Relaxed structures: amorphous Al59Hf26Si15 oxynitride with 32% N

A learned potential made each cell by melting and quenching, and DFT then relaxed it at 0 K.

A cell of the glass, with its volume free (Al23Hf11N19O40Si6), relaxed in r2SCAN+rVV10:
99
Lattice="10.5136 0 0 0 10.5136 0 0 0 10.5136" pbc="T T T"
Hf 9.953 5.309 0.064
O 7.81 5.108 0.232
O 1.398 4.39 0.297
Al 1.353 7.952 0.443
N 0.19 9.393 0.452
O 3.136 7.945 0.601
N 4.817 4.678 0.799
Hf 4.021 9.889 0.781
N 6.866 2.695 0.934
Hf 7.073 0.615 1.087
Al 2.971 4.4 1.117
Hf 4.716 6.8 1.269
O 0.696 6.591 1.415
O 5.06 0.99 1.461
Al 5.003 2.769 1.513
Al 1.97 1.66 1.623
O 9.108 1.246 1.662
O 2.538 0.044 1.828
O 3.227 2.83 1.784
Al 9.75 10.115 1.772
Hf 7.07 4.453 1.995
O 8.107 9.495 2.123
O 5.09 8.734 2.188
O 2.995 5.767 2.27
Al 9.544 2.549 2.747
O 6.067 6.224 2.736
N 8.916 4.249 2.807
Si 1.542 6.309 2.824
O 0.799 2.101 2.867
O 5.658 3.303 3.158
O 0.044 9.994 3.395
N 1.748 7.799 3.57
Al 8.105 8.811 3.749
O 0.8 5.279 3.812
Al 5.458 9.597 3.785
N 6.439 0.688 3.888
N 9.398 7.526 3.952
Si 0.283 8.462 4.091
Al 0.469 1.046 4.243
Si 5.509 2.111 4.305
Si 6.041 6.679 4.341
O 9.363 1.778 4.383
O 3.944 1.831 4.513
Hf 9.418 5.422 4.495
N 6.556 8.273 4.575
O 4.023 9.572 4.703
O 4.44 6.537 4.864
N 7.277 5.794 5.104
Hf 2.873 8.203 5.282
O 8.521 9.686 5.38
Hf 7.82 1.068 5.504
O 0.784 8.987 5.555
O 1.419 1.115 5.718
N 6.32 2.649 5.762
Al 3.002 2.141 5.936
O 3.032 3.861 6.131
Al 3.753 5.403 6.153
N 9.327 4.3 6.437
Hf 8.033 7.826 6.395
O 9.852 6.927 6.485
O 2.527 6.641 6.588
Hf 7.031 4.494 6.716
Al 0.989 10.197 6.816
O 2.58 9.434 7.019
O 9.118 1.637 7.119
O 5.191 5.363 7.179
O 6.779 0.549 7.433
N 3.891 1.329 7.441
Al 5.674 1.972 7.42
Si 9.54 5.652 7.503
Al 10.052 3.041 7.717
N 7.886 6.075 7.907
O 4.973 9.139 7.865
Si 3.728 10.155 7.924
O 1.294 2.733 8.113
Al 1.769 6.622 8.167
N 8.161 8.972 8.213
Al 8.783 0.32 8.27
N 0.051 10.246 8.365
N 6.323 3.32 8.54
N 0.39 5.369 8.504
Al 6.471 9.655 8.592
O 3.003 5.626 8.941
Al 2.701 1.803 8.991
Al 1.822 4.205 9.068
Hf 4.911 4.774 9.201
O 1.185 7.897 9.163
O 9.27 3.495 9.318
Al 9.894 8.593 9.288
N 2.987 10.467 9.449
O 3.445 3.301 9.47
O 8.038 1.023 9.735
Al 7.572 6.582 9.663
Al 7.663 2.848 9.773
Al 1.103 0.019 9.872
O 5.804 6.752 10.01
N 9.25 7.098 10.116
O 6.004 9.915 10.267
O 1.402 1.659 10.461

A cell of the glass, with its volume free (Al25Hf10N19O41Si6), relaxed in r2SCAN+rVV10:
101
Lattice="10.504 0 0 0 10.504 0 0 0 10.504" pbc="T T T"
N 8.455 1.986 0.089
Si 1.759 2.261 0.091
O 10.079 6.854 0.466
O 5.204 0.522 0.568
O 7.726 8.061 0.654
Al 1.874 9.79 0.725
Al 9.283 3.426 0.805
Si 4.847 9.491 0.963
O 1.485 0.99 1.136
O 5.76 2.865 1.064
Al 6.233 4.708 1.147
Hf 7.286 0.944 1.213
O 1.814 3.483 1.161
O 5.676 6.442 1.201
Hf 9.653 8.816 1.321
N 8.141 4.789 1.462
O 3.386 9.3 1.644
Si 9.312 6.018 1.713
Al 6.831 7.504 2.072
O 5.974 9.242 2.152
N 0.906 9.262 2.26
N 8.842 10.431 2.319
O 0.11 5.313 2.37
O 9.533 2.641 2.452
N 8.767 7.32 2.68
Al 5.332 2.688 2.854
Al 2.271 3.298 2.894
Hf 0.222 0.759 2.991
N 5.938 4.408 3.069
N 6.94 1.778 3.197
N 3.681 2.181 3.197
Al 2.453 9.042 3.447
Hf 7.983 3.583 3.459
O 2.421 4.875 3.673
Al 0.997 6.025 3.654
N 6.197 7.299 3.795
Al 7.996 0.429 3.942
O 1.019 2.539 3.946
Al 5.68 9.021 3.999
Si 6.025 5.683 4.176
N 2.213 7.399 4.237
O 4.117 9.797 4.198
O 1.793 0.008 4.464
Al 3.423 0.993 4.493
O 7.614 5.42 4.669
Hf 8.453 7.614 4.703
Al 3.264 5.976 4.799
N 7.199 9.589 4.848
N 9.615 0.835 4.923
O 10.292 6.202 4.956
Al 10.308 2.583 5.245
O 4.874 5.636 5.307
N 8.613 3.291 5.463
N 9.979 8.673 5.689
O 6.316 1.514 6.231
O 2.299 5.585 6.246
Hf 1.054 7.399 6.173
N 3.163 1.498 6.29
Al 8.266 4.919 6.344
Si 9.619 10.2 6.253
Al 1.996 0.066 6.373
Al 7.985 1.95 6.65
O 8.079 6.834 6.578
Al 6.571 10.094 6.605
O 0.607 2.975 6.732
O 5.805 8.411 6.826
Hf 2.466 3.717 6.935
N 2.364 8.881 7.026
Al 4.821 1.726 7.234
N 8.297 0.085 7.275
O 4.401 3.583 7.279
O 0.413 0.069 7.355
O 6.753 4.993 7.408
Al 6.357 6.813 7.416
O 9.469 5.092 7.684
O 5.056 10.492 7.748
O 8.901 2.521 8.046
Al 9.136 6.809 8.071
Hf 4.14 8.765 8.131
O 4.778 6.749 8.329
N 0.396 7.332 8.333
Al 10.341 3.595 8.4
Al 5.653 4.078 8.402
O 1.633 4.383 8.595
Al 1.067 9.097 8.573
O 5.754 2.329 8.806
O 7.542 7.515 8.764
Hf 9.246 0.822 9.153
O 0.563 2.067 9.468
O 2.504 9.418 9.608
Hf 1.1 5.907 9.839
O 3.185 2.104 9.853
Si 6.986 8.615 9.856
O 7.586 10.136 9.891
O 5.421 4.817 9.967
O 10.452 9.684 9.995
O 10.162 4.362 10.101
N 5.263 8.541 10.096
Al 4.66 6.495 10.161
Al 4.85 2.06 10.275
O 2.888 6.469 10.374

A cell of the glass, with its volume free (Al23Hf11N19O40Si6), relaxed in r2SCAN+rVV10:
99
Lattice="10.4852 0 0 0 10.4852 0 0 0 10.4852" pbc="T T T"
Al 4.627 2.399 0.205
Al 5.263 6.83 0.288
O 4.688 8.552 0.297
N 0.929 4.779 0.35
O 3.305 3.553 0.57
O 8.899 5.497 0.594
O 8.774 8.57 0.593
O 4.919 0.695 0.684
Al 7.875 6.987 0.906
Si 10.241 9.215 1.008
Hf 7.51 10.404 0.969
Hf 1.458 3.046 1.343
O 3.74 6.081 1.325
O 5.47 3.348 1.488
N 1.848 0.853 1.593
O 6.287 6.423 1.594
O 9.597 0.086 1.692
N 7.681 1.794 1.69
Al 4.778 9.693 1.73
Al 2.591 7.518 1.796
N 0.725 8.363 2.102
O 10.085 3.107 2.152
Al 4.153 4.503 2.181
Al 9.321 4.798 2.254
N 6.461 9.415 2.282
Al 9.268 1.605 2.547
Si 6.714 2.869 2.475
O 8.366 6.737 2.655
O 7.641 4.271 2.8
N 3.47 9.018 2.783
O 2.558 4.026 2.952
Al 6.694 5.87 3.188
Hf 1.757 10.031 3.211
N 0.03 5.464 3.49
O 2.853 6.785 3.504
O 5.218 4.802 3.636
O 6.068 2.301 3.85
Al 1.82 5.417 3.8
Hf 9.858 7.543 3.771
Al 6.742 8.957 3.995
O 8.504 9.111 4.19
O 9.35 1.339 4.27
Al 4.237 7.962 4.256
N 6.232 7.14 4.485
O 1.879 0.966 4.608
O 5.269 9.52 4.846
Al 5.724 3.623 4.952
N 0.567 8.868 4.988
Al 10.201 5.175 5.343
Al 8.66 2.484 5.431
N 8.943 6.492 5.525
O 7.405 3.786 5.56
N 1.478 5.828 5.651
Si 7.355 6.978 5.82
O 3.396 7.987 5.806
Hf 9.371 9.966 5.854
Al 1.617 7.715 5.956
Si 1.879 1.038 6.212
N 9.84 3.631 6.303
N 4.591 3.689 6.398
O 7.369 8.536 6.407
O 8.21 1.108 6.467
Al 4.914 10.028 6.472
O 3.375 0.492 6.67
O 2.169 2.564 6.841
Hf 2.725 4.661 6.758
N 0.47 0.666 7.042
O 5.695 1.037 7.034
O 6.937 5.988 7.138
Al 8.306 4.508 7.189
Al 4.238 2.06 7.273
Al 3.672 7.733 7.567
O 1.865 8.122 7.714
N 3.68 5.968 7.938
O 9.099 9.365 7.899
N 5.02 8.9 7.971
Hf 0.309 2.855 8.08
Hf 5.573 4.663 8.115
Hf 7.319 1.56 8.227
N 7.202 3.521 8.299
O 1.741 4.32 8.449
Hf 7.163 8.619 8.445
Al 10.163 0.075 8.591
O 9.597 4.535 8.671
O 4.644 2.625 8.937
O 9.288 1.564 8.952
Al 1.129 8.039 9.29
O 10.298 6.924 9.365
O 3.095 0.024 9.529
N 6.759 10.357 9.474
Al 4.783 9.916 9.582
O 1.274 1.947 9.828
O 6.896 7.236 9.845
Hf 2.816 5.35 9.919
O 4.997 5.285 9.917
Si 10.118 5.423 9.95
N 0.584 9.721 10.019
Si 1.829 0.493 10.408
O 2.298 7.336 10.395

A cell of the glass, with its volume free (Al25Hf10N19O41Si6), relaxed in r2SCAN+rVV10:
101
Lattice="10.4524 0 0 0 10.4524 0 0 0 10.4524" pbc="T T T"
O 9.09 1.451 0.036
Hf 10.367 3.228 0.103
Al 0.268 6.076 0.242
Al 8.516 8.431 0.362
O 3.936 4.048 0.493
Hf 3.722 0.061 0.634
Al 5.701 3.342 0.597
O 9.274 4.829 0.575
N 3.822 8.48 0.622
N 9.826 9.614 0.946
O 6.876 1.796 0.998
N 7.643 7.195 1.368
O 6.562 4.759 1.486
Hf 1.279 8.834 1.466
O 3.663 6.087 1.946
Hf 8.838 1.05 2.032
N 0.128 2.669 1.996
O 0.616 6.595 1.991
O 5.076 10.329 2.037
Si 4.116 7.655 2.053
O 4.923 2.771 2.212
N 2.348 0.199 2.282
Al 4.093 4.355 2.454
Al 5.969 1.392 2.551
O 7.39 0.007 2.9
Al 1.121 1.414 2.921
Hf 7.028 6.125 2.918
Al 2.081 6.138 3.005
O 5.46 7.871 2.95
O 2.75 7.982 2.966
Al 9.579 3.825 3.111
O 2.445 4.401 3.295
O 0.371 8.718 3.326
O 8.266 2.622 3.415
O 8.998 5.494 3.375
O 10.125 0.614 3.535
Al 5.992 9.562 3.541
O 5.198 5.048 3.748
Al 10.006 7.041 3.685
Al 3.406 0.562 3.944
N 5.279 0.848 4.223
O 2.195 1.881 4.261
N 8.694 8.129 4.52
Al 1.764 8.541 4.459
O 10.404 3.41 4.635
N 1.271 6.664 4.645
Al 1.733 3.53 4.706
Al 9.701 9.718 4.669
O 6.86 6.372 5.144
Al 8.826 2.315 5.169
O 6.12 8.85 5.243
N 3.176 9.61 5.185
Al 5.281 5.645 5.374
Si 5.547 1.837 5.551
O 4.253 2.792 5.638
Si 7.456 7.866 5.596
O 8.909 0.558 5.717
O 6.968 2.699 5.67
O 0.64 9.296 5.72
O 4.077 6.868 5.865
O 2.323 4.431 6.134
Al 4.488 8.61 6.06
Hf 1.962 6.412 6.531
Al 1.986 10.055 6.616
O 9.23 2.789 6.906
O 5.373 4.69 6.916
O 0.974 1.13 6.966
O 5.582 1.087 7.001
Al 3.743 3.755 6.979
Al 9.525 1.018 7.341
N 7.727 7.907 7.273
O 0.145 6.738 7.35
N 2.327 8.286 7.626
Hf 7.385 3.297 7.67
O 3.158 0.426 7.82
Al 8.929 6.622 7.905
N 5.078 9.024 7.866
Si 4.765 0.279 8.142
Al 2.031 1.771 8.221
O 8.261 5.062 8.162
O 7.821 1.447 8.385
N 3.152 3.102 8.524
Si 6.582 8.328 8.493
O 9.972 10.086 8.468
Al 5.324 5.322 8.616
N 3.491 5.701 8.691
Hf 0.557 8.338 8.7
N 5.978 6.914 9.238
Hf 3.674 7.674 9.16
N 6.317 3.964 9.424
O 0.919 1.795 9.549
N 5.149 0.757 9.693
Si 2.891 4.356 9.657
N 9.357 7.158 9.659
O 7.314 9.358 9.681
Al 7.043 0.809 9.857
Al 0.018 0.321 10.052
O 1.702 9.937 10.126
N 1.32 4.636 10.187
O 1.519 7.416 10.218
Hf 7.55 5.688 10.337

A cell of the glass, with its volume free (Al23Hf11N19O40Si6), relaxed in r2SCAN+rVV10:
99
Lattice="10.5864 0 0 0 10.5864 0 0 0 10.5864" pbc="T T T"
Hf 0.442 10.486 0.016
Al 9.629 7.596 0.147
Hf 5.805 0.813 0.426
Al 7.261 6.651 0.496
N 2.233 9.46 0.643
O 1.818 1.631 0.72
N 9.722 1.424 0.79
N 7.195 2.367 0.866
Al 0.406 2.684 1.188
O 8.929 6.351 1.187
Si 7.01 3.981 1.327
N 10.359 8.87 1.282
O 3.135 3.961 1.394
O 6.241 7.151 1.905
Hf 2.895 0.346 1.983
Hf 1.796 7.901 1.985
N 6.814 10.349 1.956
Al 8.316 1.016 2.121
O 0.791 6.043 2.061
N 4.628 1.544 2.197
Si 4.336 3.226 2.324
N 5.658 4.238 2.34
O 8.313 4.348 2.531
Al 9.67 5.688 2.606
N 3.329 6.545 2.615
Al 6.88 8.648 2.647
O 0.767 3.477 2.701
Al 2.136 4.964 2.711
Al 5.114 5.957 2.652
Si 9.921 9.139 2.892
O 3.303 9.204 3.125
O 9.524 0.104 3.251
O 8.533 8.264 3.274
O 1.725 0.554 3.461
N 7.612 1.752 3.672
O 3.438 3.564 3.669
Hf 5.922 0.675 3.754
N 0.676 8.499 3.804
Al 4.072 7.778 4.029
Al 8.036 3.454 4.08
O 5.784 9.052 4.091
O 9.738 6.211 4.326
O 5.281 6.446 4.355
Al 0.736 3.37 4.518
O 1.538 4.983 4.484
Al 2.031 9.637 4.504
O 9.633 3.127 4.804
Al 9.025 7.693 5.101
Si 3.506 3.041 5.232
O 6.714 3.878 5.186
Hf 8.922 0.862 5.326
N 4.678 1.783 5.305
Hf 1.168 6.75 5.286
N 2.848 7.973 5.394
O 8.632 9.44 5.503
O 1.956 2.616 5.598
O 7.445 7.193 5.748
O 6.717 0.498 5.751
O 2.409 10.52 6.002
O 4.03 4.316 6.078
Hf 6.167 5.668 6.08
Hf 6.694 9.075 6.17
Al 6.333 2.391 6.304
Al 4.019 0.486 6.444
O 10.372 7.715 6.449
O 10.514 0.911 6.454
O 8.103 2.243 6.634
O 4.762 9.535 6.815
Al 3.771 8.028 7.021
Al 1.504 0.944 7.164
O 1.895 6.085 7.208
Al 8.879 3.643 7.35
N 4.834 6.572 7.313
O 10.487 4.219 7.447
Al 3.515 5.308 7.437
O 7.628 4.954 7.474
O 3.349 1.58 7.705
O 7.328 9.186 7.95
N 5.723 3.032 7.993
Hf 0.645 8.425 8.154
O 2.743 8.361 8.416
Si 4.171 2.777 8.556
N 3.002 4.097 8.787
Hf 0.933 5.086 8.802
N 1.453 10.538 8.779
Al 6.932 4.155 8.933
O 8.5 3.177 9.043
O 9.705 9.565 9.156
Si 8.032 9.413 9.342
N 0.27 6.961 9.476
Al 3.001 9.717 9.548
O 7.559 0.367 9.785
O 4.2 2.291 10.143
O 4.588 10.197 10.063
Al 8.416 1.904 10.177
N 7.88 8.143 10.358
Al 2.635 3.208 10.468
O 0.88 3.809 10.45
N 6.83 4.985 10.549

A cell of the glass, with its volume free (Al25Hf10N19O41Si6), relaxed in r2SCAN+rVV10:
101
Lattice="10.4611 0 0 0 10.4611 0 0 0 10.4611" pbc="T T T"
O 0.344 0.253 0.217
O 4.548 5.972 0.197
Al 3.268 4.777 0.263
N 0.724 3.159 0.503
O 8.078 2.617 0.632
O 8.188 7.142 0.638
Hf 6.319 1.197 0.806
N 3.152 9.034 0.824
Al 4.275 7.504 1.06
Al 6.901 8.272 1.292
Si 1.367 6.628 1.445
O 0.572 8.089 1.517
N 3.393 3.523 1.558
Hf 9.473 3.62 1.601
Al 0.853 9.848 1.585
Al 1.907 2.5 1.739
O 7.401 10.017 1.682
O 2.172 0.672 2.046
O 2.88 6.665 2.004
Al 9.088 6.625 2.088
Si 3.456 10.056 2.078
O 4.837 0.45 2.309
N 0.243 5.635 2.281
O 5.497 7.725 2.376
O 8.235 5.079 2.532
O 6.203 2.47 2.677
Al 4.641 3.252 2.786
O 10.212 0.115 2.875
Al 8.598 9.805 2.939
O 0.699 2.9 3.141
N 8.422 7.989 3.107
O 8.712 2.78 3.454
Al 0.668 4.685 3.798
N 3.489 9.434 3.767
O 3.514 2.192 3.905
Al 9.995 1.598 3.991
Al 4.936 8.181 3.987
Al 4.378 0.661 4.127
Al 7.087 2.032 4.161
Al 8.25 4.543 4.233
O 8.221 0.525 4.288
O 4.83 4.24 4.351
O 2.245 4.959 4.522
Si 7.711 7.659 4.593
O 7.206 6.038 4.744
Al 3.267 3.573 4.915
N 6.424 8.664 4.911
O 4.414 6.775 4.998
N 9.865 4.903 5.119
N 5.805 1.019 5.209
Al 2.289 9.405 5.221
Al 5.616 5.511 5.311
O 7.286 3.414 5.379
Al 2.771 6.369 5.478
Al 7.108 10.2 5.55
O 10.404 2.183 5.65
O 8.931 7.841 5.713
O 0.757 10.127 5.742
O 1.967 7.819 5.803
O 3.216 0.37 5.96
Al 9.601 6.309 6.284
O 2.658 3.071 6.48
Al 4.79 0.786 6.742
Hf 1.445 1.281 6.808
Al 6.442 3.322 7.034
Hf 9.553 3.587 6.956
O 5.589 4.921 6.967
O 2.621 5.619 7.072
N 8.011 10.21 7.083
O 8.58 5.294 7.324
Hf 9.863 9.138 7.35
O 5.113 2.252 7.604
Si 2.436 4.131 7.772
N 10.347 7.044 7.753
O 5.084 9.883 7.763
O 6.829 7.251 7.983
N 10.297 0.798 8.125
N 7.929 2.827 8.065
N 0.766 3.952 8.169
Al 8.434 1.059 8.326
Hf 1.752 7.166 8.478
O 3.772 7.579 8.499
N 2.529 1.087 8.73
N 1.479 9.146 8.724
Hf 6.786 9.186 8.703
Hf 5.296 6.172 8.773
N 3.52 4.036 9.03
O 8.779 8.618 9.014
Hf 8.528 6.56 9.069
Si 1.042 0.295 9.252
Al 4.257 2.312 9.272
Hf 3.661 9.59 9.318
O 6.942 5.214 9.505
O 7.372 0.495 9.631
Al 7.358 3.537 9.747
Si 0.566 4.396 9.858
O 9.441 4.858 10.118
O 4.636 0.763 10.174
O 5.774 2.879 10.159
N 1.574 5.854 10.259
N 5.68 8.403 10.272
